Relaxed structures: I4/mmm CsAuCl3(112) on F-43m GaSb(110)

1 cell of CsAuCl3(112) on 3 of GaSb(110), with [11-1] along [1-1-2]; the film is strained by +2.1% and +0.1% in the plane and −0.8% along its normal. The learned potential PET-MAD placed the film on the substrate, for up to three pairs of terminations. DFT then relaxed up to 6 Å on each side of the interface, with the rest of the substrate held and the rest of the film rigid, and the same atoms of each slab alone.

The interface (12 Au, 36 Cl, 12 Cs, 33 Ga and 33 Sb atoms), relaxed in r2SCAN+rVV10:
126
Lattice="4.3202 6.1097 0 -8.6404 6.1097 0 0 0 60.48" pbc="T T F"
Sb -2.166 1.736 7.375
Sb -6.486 7.846 7.375
Sb -2.166 7.846 7.375
Ga -0.007 0.458 8.154
Ga -4.328 6.568 8.154
Ga -0.007 6.568 8.154
Ga -2.155 3.026 9.712
Ga -6.476 9.136 9.712
Ga -2.156 9.136 9.712
Sb -4.317 4.568 9.84
Sb 0.003 4.568 9.84
Sb -4.317 10.677 9.84
Sb -2.157 1.552 11.947
Sb -6.477 7.662 11.947
Sb -2.157 7.662 11.947
Ga 0.003 0.015 11.983
Ga -4.317 6.124 11.983
Ga 0.003 6.124 11.983
Ga -2.16 3.055 14.129
Ga 2.16 3.055 14.129
Sb -4.32 4.582 14.129
Sb 0 4.582 14.129
Ga -2.16 9.165 14.129
Sb -4.32 10.692 14.129
Ga 0 0 16.289
Sb -2.16 1.527 16.289
Ga -4.32 6.11 16.289
Ga 0 6.11 16.289
Sb -6.48 7.637 16.289
Sb -2.16 7.637 16.289
Ga -2.16 3.055 18.449
Ga 2.16 3.055 18.449
Sb -4.32 4.582 18.449
Sb 0 4.582 18.449
Ga -2.16 9.165 18.449
Sb -4.32 10.692 18.449
Ga 0 0 20.609
Sb -2.16 1.527 20.609
Ga -4.32 6.11 20.609
Ga 0 6.11 20.609
Sb -6.48 7.637 20.609
Sb -2.16 7.637 20.609
Ga -2.16 3.055 22.769
Ga 2.16 3.055 22.769
Sb -4.32 4.582 22.769
Sb 0 4.582 22.769
Ga -2.16 9.165 22.769
Sb -4.32 10.692 22.769
Ga -0.01 0.014 24.901
Sb -2.152 1.544 24.945
Ga -4.306 6.102 24.92
Ga -0.004 6.132 24.921
Sb -6.474 7.629 24.91
Sb -2.171 7.663 24.979
Ga 2.145 3.139 27.002
Sb -4.292 4.481 26.995
Sb -4.342 10.729 27.05
Sb -0.024 4.618 27.077
Ga -2.118 2.964 27.199
Ga -2.207 9.191 27.184
Sb -6.467 7.441 28.913
Ga 0.116 6.39 29.046
Ga -4.193 6.055 29.068
Ga 4.136 6.211 29.154
Sb -2.164 7.678 29.376
Sb -2.135 1.796 29.565
Cl -4.508 4.767 30.89
Cl 0.014 4.992 30.98
Cl -6.404 8.61 30.997
Cl -4.121 11.065 30.955
Au -2.561 7.837 31.879
Au 1.48 5.824 32.552
Cs -2.162 3.774 33.229
Cs -6.535 6.324 33.378
Cl -3.084 7.317 34.124
Cl 2.85 6.577 34.212
Cl 1.093 3.355 34.893
Cl -5.119 3.684 35.09
Au 0.164 2.047 36.549
Cl -2.156 3.796 36.683
Au -4.119 5.136 36.663
Cl -6.074 6.492 36.746
Cs 0.207 6.643 36.683
Cs -4.198 9.682 36.681
Cl -0.771 0.744 38.212
Cl -3.162 6.497 38.31
Cl 1.333 3.69 38.633
Cl -1.07 9.446 38.733
Cs -2.042 3.507 40.325
Au 2.282 5.034 40.324
Cl 0.352 6.385 40.33
Cs -6.359 6.562 40.324
Au -2.043 8.09 40.325
Cl -4.429 9.793 40.322
Cl -3.016 6.733 41.918
Cl 3.233 6.377 42.015
Cl -0.913 9.68 42.339
Cl 1.005 3.216 42.438
Au 0.032 1.86 44.031
Cl -2.354 3.563 44.028
Au -4.284 4.913 44.029
Cl -6.214 6.264 44.036
Cs 0.036 6.441 44.03
Cs -4.287 9.496 44.031
Cl 3.379 6.613 45.623
Cl -3.333 6.256 45.721
Cl 1.162 3.449 46.045
Cl -1.24 9.205 46.144
Cs -2.212 3.266 47.737
Au 2.111 4.793 47.735
Cl 0.181 6.144 47.742
Cs -6.53 6.321 47.736
Au -2.214 7.849 47.737
Cl -4.6 9.552 47.734
Cl -3.182 6.491 49.322
Cl 3.059 6.14 49.403
Cl -1.069 9.465 49.974
Cl 0.858 2.997 50.167
Cs -0.085 6.219 51.333
Cs -4.433 9.319 51.334
Cl -2.491 3.368 51.533
Au -0.191 1.525 51.609
Au -4.387 4.771 51.553
Cl -6.342 6.086 51.551
Cl 3.089 6.171 53.042
Cl -3.325 6.27 53.009

The strained slab of I4/mmm CsAuCl3(112) alone (12 Au, 36 Cl and 12 Cs atoms), relaxed in r2SCAN+rVV10:
60
Lattice="4.3202 6.1097 0 -8.6404 6.1097 0 0 0 35.84" pbc="T T F"
Cl 1.367 3.735 7.077
Cl -5.076 3.787 7.09
Au 2.401 5.195 8.547
Au -1.793 8.428 8.51
Cl 0.502 6.603 8.561
Cl -4.281 9.983 8.563
Cs -1.901 3.737 8.726
Cs -6.176 6.765 8.729
Cl -2.826 6.965 9.968
Cl 3.405 6.615 10.098
Cl -5.025 3.851 10.721
Cl 1.189 3.465 10.771
Cs 0.239 6.704 12.314
Cs -4.078 9.757 12.313
Au 0.223 2.11 12.352
Cl -2.147 3.836 12.369
Au -4.069 5.198 12.373
Cl -5.993 6.557 12.376
Cl -0.733 0.771 13.959
Cl -3.124 6.524 14.056
Cl 1.371 3.717 14.38
Cl -1.031 9.473 14.48
Cs -2.003 3.534 16.072
Au 2.32 5.061 16.07
Cl 0.39 6.412 16.077
Cs -6.321 6.589 16.071
Au -2.005 8.117 16.072
Cl -4.391 9.82 16.069
Cl -2.978 6.76 17.665
Cl 3.271 6.404 17.762
Cl -0.874 9.707 18.086
Cl 1.043 3.243 18.185
Au 0.07 1.887 19.778
Cl -2.316 3.59 19.775
Au -4.245 4.94 19.776
Cl -6.175 6.291 19.783
Cs 0.074 6.468 19.777
Cs -4.249 9.523 19.778
Cl 3.417 6.64 21.37
Cl -3.295 6.283 21.468
Cl 1.201 3.476 21.792
Cl -1.202 9.232 21.891
Cs -2.174 3.293 23.484
Au 2.15 4.82 23.482
Cl 0.22 6.171 23.489
Cs -6.491 6.348 23.483
Au -2.175 7.876 23.484
Cl -4.561 9.579 23.481
Cl 3.098 6.167 25.15
Cl -3.144 6.518 25.069
Cl -1.03 9.492 25.721
Cl 0.896 3.024 25.914
Cs -0.047 6.246 27.08
Cs -4.394 9.346 27.081
Cl -2.453 3.395 27.28
Au -4.348 4.798 27.3
Cl -6.304 6.113 27.298
Au -0.152 1.552 27.355
Cl 3.127 6.198 28.789
Cl -3.287 6.297 28.756
